Relaxed structures: Pm-3n Nb3Ge(100) on Fm-3m Ag(100)

4 cells of Nb3Ge(100) on 13 of Ag(100), with [001] along [015]; the film is strained by +1.4% and +1.4% in the plane and −0.9% along its normal. The learned potential PET-MAD placed the film on the substrate, for up to three pairs of terminations. DFT then relaxed up to 6 Å on each side of the interface, with the rest of the substrate held and the rest of the film rigid, and the same atoms of each slab alone.

The interface (78 Ag, 20 Ge and 60 Nb atoms), relaxed in r2SCAN+rVV10:
158
Lattice="-8.6606 -5.7737 0 5.7737 -8.6606 0 0 0 38.4" pbc="T T F"
Ag -1.446 -12.989 7.692
Ag -4.333 -10.102 7.692
Ag -1.446 -10.102 7.692
Ag 1.441 -10.102 7.692
Ag -7.22 -7.216 7.692
Ag -4.333 -7.216 7.692
Ag -1.446 -7.216 7.692
Ag 1.441 -7.216 7.692
Ag 4.328 -7.216 7.692
Ag -4.333 -4.329 7.692
Ag -1.446 -4.329 7.692
Ag 1.441 -4.329 7.692
Ag -1.446 -1.442 7.692
Ag -2.889 -11.548 9.7
Ag -0.002 -11.548 9.7
Ag -5.776 -8.661 9.7
Ag -2.889 -8.661 9.7
Ag -0.002 -8.661 9.7
Ag 2.885 -8.661 9.7
Ag -5.775 -5.774 9.7
Ag -2.889 -5.774 9.7
Ag -0.002 -5.774 9.7
Ag 2.885 -5.774 9.7
Ag -2.889 -2.887 9.7
Ag -0.002 -2.887 9.7
Ag -0.002 0 9.7
Ag -1.443 -12.989 11.745
Ag -4.33 -10.102 11.745
Ag -1.443 -10.102 11.745
Ag 1.444 -10.102 11.745
Ag -7.216 -7.215 11.745
Ag -4.33 -7.216 11.745
Ag -1.443 -7.215 11.745
Ag 1.444 -7.215 11.745
Ag 4.331 -7.215 11.745
Ag -4.33 -4.329 11.745
Ag -1.443 -4.329 11.745
Ag 1.444 -4.329 11.745
Ag -1.443 -1.442 11.745
Ag -2.952 -11.538 13.719
Ag -5.733 -8.702 13.746
Ag -2.825 -8.693 13.73
Ag 5.701 -8.659 13.71
Ag -2.88 -2.848 13.719
Ag -0.012 -11.487 13.789
Ag 2.85 -8.675 13.789
Ag 0.01 -8.626 13.784
Ag -0.09 -3.004 13.753
Ag 0.024 -5.808 13.885
Ag 2.851 -5.845 13.859
Ag -5.695 -5.737 13.865
Ag -2.834 -5.745 13.918
Ag -7.416 -7.278 15.506
Ag -1.647 -12.866 15.692
Ag -4.141 -7.559 15.786
Ag 1.541 -4.243 15.812
Ag -4.178 -3.931 15.788
Ag -4.278 -10.346 15.891
Ag -1.53 -10.137 15.866
Ag 1.378 -9.794 15.888
Ag 4.259 -7.503 15.853
Ag -1.354 -7.314 15.874
Ag -1.583 -1.718 15.966
Ag -1.259 -4.45 16.203
Ag 1.451 -7.019 16.405
Ag -5.738 -5.84 16.915
Ag -0.213 -11.887 18.049
Ag -0.364 -9.048 18.041
Ag -5.345 -8.938 18.071
Ag 3.786 -6.116 18.114
Ag -3.362 -4.96 18.13
Ag 0.776 -1.903 18.091
Ag -2.337 -13.446 18.336
Ag 2.123 -10.756 18.324
Ag 4.099 -9.026 18.34
Ag -2.984 -7.808 18.312
Ag -0.85 -6.269 18.381
Ag 1.288 -4.79 18.437
Nb -2.594 -10.562 19.284
Nb -1.25 -3.413 19.302
Nb 1.697 -7.673 19.355
Nb -5.608 -6.29 19.514
Nb 0.175 -10.239 20.704
Nb -1.228 -8.099 20.744
Nb 4.498 -7.293 20.74
Nb -4.139 -3.788 20.739
Nb 1.635 -2.965 20.748
Ge -1.243 -12.745 20.788
Ge 3.07 -9.874 20.794
Ge -4.142 -8.428 20.786
Nb -2.71 -5.92 20.783
Ge 0.197 -5.545 20.83
Nb 3.11 -5.148 20.764
Nb 0.192 -0.833 20.776
Nb -2.694 -10.591 21.821
Nb -1.268 -3.386 21.827
Nb 1.644 -7.701 21.852
Nb -5.594 -6.257 21.939
Nb -2.353 -13.478 23.235
Nb -0.166 -12.024 23.236
Nb 1.985 -10.6 23.227
Nb -5.237 -9.153 23.24
Ge -0.527 -9.16 23.247
Nb 4.161 -9.145 23.229
Nb -3.04 -7.715 23.243
Nb -0.901 -6.276 23.239
Nb 1.278 -4.807 23.242
Ge 3.798 -6.258 23.265
Ge -3.416 -4.816 23.267
Ge 0.893 -1.94 23.265
Nb -2.697 -10.595 24.514
Nb 1.632 -7.71 24.519
Nb -5.589 -6.263 24.54
Nb -1.264 -3.376 24.515
Ge -1.255 -12.76 25.772
Nb 0.191 -10.235 25.776
Ge 3.075 -9.873 25.772
Ge -4.142 -8.429 25.772
Nb -1.262 -8.061 25.772
Nb 4.521 -7.348 25.776
Nb -2.696 -5.905 25.776
Ge 0.188 -5.543 25.772
Nb 3.068 -5.174 25.772
Nb -4.149 -3.731 25.772
Nb 1.634 -3.018 25.776
Nb 0.181 -0.844 25.772
Nb -2.701 -10.594 27.078
Nb 1.629 -7.707 27.078
Nb -5.588 -6.264 27.078
Nb -1.257 -3.377 27.078
Ge -0.538 -9.151 28.24
Ge 3.792 -6.264 28.24
Ge -3.425 -4.821 28.24
Ge 0.905 -1.934 28.24
Nb -2.346 -13.481 28.316
Nb -0.165 -12.029 28.319
Nb 1.984 -10.594 28.316
Nb -5.233 -9.151 28.316
Nb 4.166 -9.142 28.319
Nb -3.052 -7.698 28.319
Nb -0.902 -6.264 28.316
Nb 1.279 -4.811 28.319
Nb -2.7 -10.59 29.76
Nb 1.631 -7.703 29.76
Nb -5.586 -6.259 29.76
Nb -1.256 -3.373 29.76
Ge -1.256 -12.757 30.727
Nb 0.165 -10.211 30.697
Ge 3.074 -9.87 30.727
Ge -4.143 -8.427 30.727
Nb -1.248 -8.091 30.692
Nb 4.496 -7.324 30.697
Nb -2.721 -5.88 30.697
Ge 0.187 -5.54 30.727
Nb 3.082 -5.204 30.692
Nb -4.135 -3.761 30.692
Nb 1.609 -2.993 30.697
Nb 0.195 -0.874 30.692

The strained slab of Pm-3n Nb3Ge(100) alone (20 Ge and 60 Nb atoms), relaxed in r2SCAN+rVV10:
80
Lattice="-8.6606 -5.7737 0 5.7737 -8.6606 0 0 0 25.6" pbc="T T F"
Nb -2.71 -10.613 7.202
Nb 1.584 -7.741 7.203
Nb -5.613 -6.297 7.203
Nb -1.294 -3.411 7.204
Ge -1.287 -12.792 8.33
Ge -4.168 -8.458 8.343
Ge 0.159 -5.567 8.341
Ge 3.041 -9.9 8.353
Nb 0.138 -10.24 8.47
Nb -1.265 -8.117 8.469
Nb 4.468 -7.345 8.459
Nb -2.75 -5.901 8.459
Nb 3.063 -5.238 8.458
Nb -4.154 -3.793 8.46
Nb 1.591 -3.016 8.469
Nb 0.17 -0.903 8.47
Nb -2.729 -10.622 9.582
Nb 1.601 -7.734 9.582
Nb -5.619 -6.294 9.583
Nb -1.281 -3.401 9.582
Nb -2.379 -13.514 10.89
Nb -0.196 -12.06 10.891
Nb 1.951 -10.628 10.895
Nb -5.267 -9.183 10.892
Nb 4.135 -9.171 10.895
Nb -3.08 -7.731 10.894
Nb -0.935 -6.296 10.892
Nb 1.249 -4.843 10.894
Ge -0.564 -9.178 10.968
Ge 3.766 -6.291 10.963
Ge -3.452 -4.849 10.962
Ge 0.877 -1.961 10.968
Nb -2.731 -10.619 12.197
Nb 1.601 -7.733 12.198
Nb -5.618 -6.292 12.197
Nb -1.291 -3.405 12.198
Ge -1.287 -12.787 13.455
Nb 0.16 -10.263 13.459
Ge 3.044 -9.9 13.455
Ge -4.174 -8.457 13.455
Nb -1.294 -8.088 13.455
Nb 4.49 -7.376 13.459
Nb -2.727 -5.932 13.459
Ge 0.157 -5.57 13.455
Nb 3.037 -5.202 13.455
Nb -4.181 -3.758 13.455
Nb 1.603 -3.045 13.459
Nb 0.15 -0.871 13.455
Nb -2.732 -10.621 14.761
Nb 1.598 -7.734 14.761
Nb -5.619 -6.291 14.761
Nb -1.289 -3.404 14.761
Ge -0.57 -9.178 15.922
Ge 3.761 -6.291 15.922
Ge -3.457 -4.848 15.922
Ge 0.874 -1.961 15.922
Nb -2.377 -13.508 15.999
Nb -0.196 -12.056 16.001
Nb 1.953 -10.621 15.999
Nb -5.264 -9.178 15.999
Nb 4.134 -9.169 16.001
Nb -3.083 -7.726 16.001
Nb -0.934 -6.291 15.999
Nb 1.247 -4.839 16.001
Nb -2.731 -10.617 17.443
Nb 1.599 -7.73 17.443
Nb -5.618 -6.287 17.443
Nb -1.288 -3.4 17.443
Ge -1.287 -12.784 18.41
Nb 0.134 -10.238 18.38
Ge 3.043 -9.897 18.41
Ge -4.174 -8.454 18.41
Nb -1.28 -8.118 18.375
Nb 4.464 -7.351 18.38
Nb -2.753 -5.907 18.38
Ge 0.156 -5.567 18.41
Nb 3.051 -5.231 18.375
Nb -4.166 -3.788 18.375
Nb 1.577 -3.021 18.38
Nb 0.164 -0.901 18.375

The interface (78 Ag, 20 Ge and 60 Nb atoms), relaxed in r2SCAN+rVV10:
158
Lattice="-8.6606 -5.7737 0 5.7737 -8.6606 0 0 0 38.4" pbc="T T F"
Ag -1.446 -12.989 7.334
Ag -4.333 -10.102 7.334
Ag -1.446 -10.102 7.334
Ag 1.441 -10.102 7.334
Ag -7.22 -7.216 7.334
Ag -4.333 -7.216 7.334
Ag -1.446 -7.216 7.334
Ag 1.441 -7.216 7.334
Ag 4.328 -7.216 7.334
Ag -4.333 -4.329 7.334
Ag -1.446 -4.329 7.334
Ag 1.441 -4.329 7.334
Ag -1.446 -1.442 7.334
Ag -2.889 -11.548 9.342
Ag -0.002 -11.548 9.342
Ag -5.776 -8.661 9.342
Ag -2.889 -8.661 9.342
Ag -0.002 -8.661 9.342
Ag 2.885 -8.661 9.342
Ag -5.775 -5.774 9.342
Ag -2.889 -5.774 9.342
Ag -0.002 -5.774 9.342
Ag 2.885 -5.774 9.342
Ag -2.889 -2.887 9.342
Ag -0.002 -2.887 9.342
Ag -0.002 0 9.342
Ag -1.443 -12.989 11.388
Ag -4.33 -10.102 11.388
Ag -1.443 -10.102 11.388
Ag 1.444 -10.102 11.388
Ag -7.216 -7.215 11.388
Ag -4.33 -7.216 11.388
Ag -1.443 -7.215 11.388
Ag 1.444 -7.215 11.388
Ag 4.331 -7.215 11.388
Ag -4.33 -4.329 11.388
Ag -1.443 -4.329 11.388
Ag 1.444 -4.329 11.388
Ag -1.443 -1.442 11.388
Ag -2.866 -11.541 13.412
Ag -0.003 -11.534 13.447
Ag -5.771 -8.663 13.429
Ag 0.013 -8.684 13.432
Ag 2.896 -8.675 13.446
Ag 5.752 -8.67 13.413
Ag -2.888 -8.648 13.424
Ag -5.773 -5.77 13.414
Ag -2.877 -5.758 13.417
Ag -0.009 -5.788 13.419
Ag 2.89 -5.777 13.417
Ag -2.899 -2.864 13.435
Ag -0.002 -2.904 13.427
Ag -1.475 -13.047 15.423
Ag -4.31 -10.1 15.432
Ag -1.436 -7.253 15.431
Ag 1.455 -7.252 15.422
Ag -7.228 -7.232 15.418
Ag -4.319 -7.156 15.446
Ag 4.364 -7.159 15.437
Ag 1.437 -4.392 15.443
Ag -4.334 -4.305 15.431
Ag -1.458 -4.303 15.45
Ag -1.461 -10.078 15.484
Ag 1.44 -10.101 15.549
Ag -1.427 -1.48 15.491
Ag -0.124 -11.668 17.331
Ag -5.765 -8.658 17.303
Ag 3.007 -8.543 17.349
Ag -0.014 -5.963 17.386
Ag -2.889 -5.604 17.432
Ag -2.863 -8.538 17.498
Ag -8.544 -5.842 17.501
Ag 0.01 -3.028 17.517
Ag -3.015 -11.482 17.571
Ag 2.868 -5.68 17.649
Ag -5.78 -5.867 17.66
Ag -2.966 -2.788 17.797
Ag 0.097 -8.784 17.859
Nb -1.671 -12.463 19.809
Nb -4.619 -8.062 19.823
Nb 4.657 -7.884 19.825
Nb 1.825 -3.629 19.824
Nb 0.475 -10.948 19.892
Ge -2.075 -9.534 19.893
Nb 2.51 -9.4 19.896
Nb -2.384 -6.684 19.888
Nb -0.395 -5.007 19.895
Ge -0.721 -2.15 19.912
Ge 2.112 -6.525 19.967
Ge -4.891 -5.172 19.97
Nb -4.285 -10.909 20.808
Nb -7.161 -6.553 20.806
Nb -2.824 -3.663 20.848
Nb 0.038 -8.031 20.869
Ge -2.832 -13.065 22.319
Nb -1.388 -10.562 22.326
Ge -5.722 -8.738 22.323
Nb -2.842 -8.386 22.294
Nb 2.956 -7.646 22.312
Nb -5.737 -4.053 22.311
Nb 0.056 -3.312 22.295
Nb -1.397 -1.133 22.336
Ge 1.496 -10.18 22.371
Nb -4.273 -6.239 22.354
Ge -1.391 -5.851 22.362
Nb 1.491 -5.459 22.358
Nb -4.279 -10.903 23.533
Nb -7.163 -6.569 23.532
Nb 0.05 -8.016 23.555
Nb -2.834 -3.683 23.55
Nb -1.749 -12.338 24.839
Nb 0.41 -10.91 24.837
Ge -2.113 -9.458 24.839
Nb 2.581 -9.451 24.839
Nb -4.636 -8.008 24.839
Nb 4.741 -8.023 24.837
Nb -2.476 -6.579 24.837
Ge 2.218 -6.571 24.839
Ge -4.999 -5.128 24.839
Nb -0.306 -5.121 24.839
Nb 1.854 -3.693 24.837
Ge -0.669 -2.241 24.839
Nb -4.279 -10.9 26.124
Nb 0.052 -8.013 26.124
Nb -7.165 -6.569 26.124
Nb -2.835 -3.683 26.124
Ge -2.838 -13.068 27.306
Ge 1.493 -10.181 27.306
Ge -5.724 -8.738 27.306
Ge -1.394 -5.851 27.306
Nb -1.385 -10.553 27.405
Nb -2.848 -8.364 27.402
Nb 2.945 -7.666 27.405
Nb -4.272 -6.222 27.405
Nb 1.482 -5.477 27.402
Nb -5.735 -4.034 27.402
Nb 0.058 -3.336 27.405
Nb -1.405 -1.147 27.402
Nb -4.281 -10.905 28.739
Nb 0.049 -8.018 28.739
Nb -7.168 -6.574 28.739
Nb -2.837 -3.687 28.739
Nb -1.793 -12.367 29.85
Nb 0.448 -10.874 29.844
Nb 2.538 -9.48 29.85
Nb -4.679 -8.036 29.85
Nb 4.778 -7.987 29.844
Nb -2.439 -6.544 29.844
Nb -0.349 -5.149 29.85
Nb 1.891 -3.657 29.844
Ge -2.119 -9.457 29.913
Ge 2.212 -6.57 29.913
Ge -5.005 -5.127 29.913
Ge -0.675 -2.24 29.913
Nb -4.281 -10.9 31.111
Nb 0.049 -8.013 31.111
Nb -7.168 -6.57 31.111
Nb -2.838 -3.683 31.111

The strained slab of Pm-3n Nb3Ge(100) alone (20 Ge and 60 Nb atoms), relaxed in r2SCAN+rVV10:
80
Lattice="-8.6606 -5.7737 0 5.7737 -8.6606 0 0 0 25.6" pbc="T T F"
Ge -2.112 -9.472 7.145
Ge 2.22 -6.584 7.145
Ge -4.999 -5.141 7.145
Ge -0.667 -2.253 7.145
Nb -1.806 -12.393 7.193
Nb 0.472 -10.879 7.195
Nb 2.524 -9.506 7.196
Nb -4.693 -8.063 7.192
Nb 4.802 -7.991 7.193
Nb -2.415 -6.548 7.195
Nb -0.363 -5.176 7.196
Nb 1.915 -3.661 7.192
Nb -4.278 -10.911 8.147
Nb 0.055 -8.029 8.149
Nb -7.16 -6.588 8.147
Nb -2.833 -3.697 8.149
Nb -1.384 -10.552 9.608
Nb -2.833 -8.388 9.607
Nb 2.937 -7.671 9.608
Nb -4.276 -6.225 9.606
Nb 1.498 -5.5 9.607
Nb -5.715 -4.054 9.608
Nb 0.056 -3.337 9.606
Nb -1.394 -1.173 9.608
Ge -2.832 -13.079 9.668
Ge 1.498 -10.192 9.668
Ge -5.72 -8.749 9.666
Ge -1.389 -5.862 9.668
Nb -4.278 -10.911 10.853
Nb 0.054 -8.027 10.851
Nb -7.161 -6.587 10.853
Nb -2.832 -3.698 10.851
Nb -1.747 -12.351 12.14
Nb 0.412 -10.922 12.137
Ge -2.111 -9.471 12.139
Nb 2.583 -9.464 12.14
Nb -4.634 -8.021 12.14
Nb 4.743 -8.036 12.137
Nb -2.475 -6.592 12.137
Ge 2.22 -6.584 12.139
Ge -4.998 -5.14 12.139
Nb -0.304 -5.134 12.14
Nb 1.856 -3.705 12.137
Ge -0.667 -2.254 12.139
Nb -4.277 -10.912 13.425
Nb 0.054 -8.026 13.425
Nb -7.164 -6.582 13.425
Nb -2.833 -3.695 13.425
Ge -2.836 -13.081 14.606
Ge 1.495 -10.194 14.606
Ge -5.723 -8.751 14.606
Ge -1.392 -5.864 14.606
Nb -1.384 -10.565 14.705
Nb -2.846 -8.377 14.702
Nb 2.947 -7.678 14.705
Nb -4.271 -6.235 14.705
Nb 1.484 -5.49 14.702
Nb -5.733 -4.047 14.702
Nb 0.06 -3.348 14.705
Nb -1.403 -1.16 14.702
Nb -4.279 -10.917 16.039
Nb 0.051 -8.03 16.039
Nb -7.166 -6.587 16.039
Nb -2.836 -3.7 16.039
Nb 0.45 -10.887 17.144
Nb 4.78 -8 17.144
Nb -2.437 -6.557 17.144
Nb 1.893 -3.67 17.144
Nb -1.791 -12.379 17.15
Ge -2.117 -9.47 17.213
Nb 2.54 -9.492 17.15
Nb -4.678 -8.049 17.15
Ge 2.213 -6.583 17.213
Nb -0.347 -5.162 17.15
Ge -5.004 -5.139 17.213
Ge -0.673 -2.252 17.213
Nb -4.279 -10.913 18.412
Nb 0.051 -8.026 18.412
Nb -7.166 -6.582 18.412
Nb -2.836 -3.695 18.412
